Relaxed crystal structures

NbTeSe (P21/m), relaxed in r2SCAN+rVV10:
{"group": "P2_1/m", "cell": {"a": 6.183, "b": 3.588, "c": 13.542, "beta": 96.04}, "sites": [["Nb", "2e", 0.2649, 0.25, 0.001], ["Nb", "2e", 0.7649, 0.25, 0.5], ["Te", "2e", 0.888, 0.25, 0.8625], ["Te", "2e", 0.4495, 0.25, 0.6374], ["Se", "2e", 0.617, 0.25, 0.1208], ["Se", "2e", 0.0601, 0.25, 0.379]]}
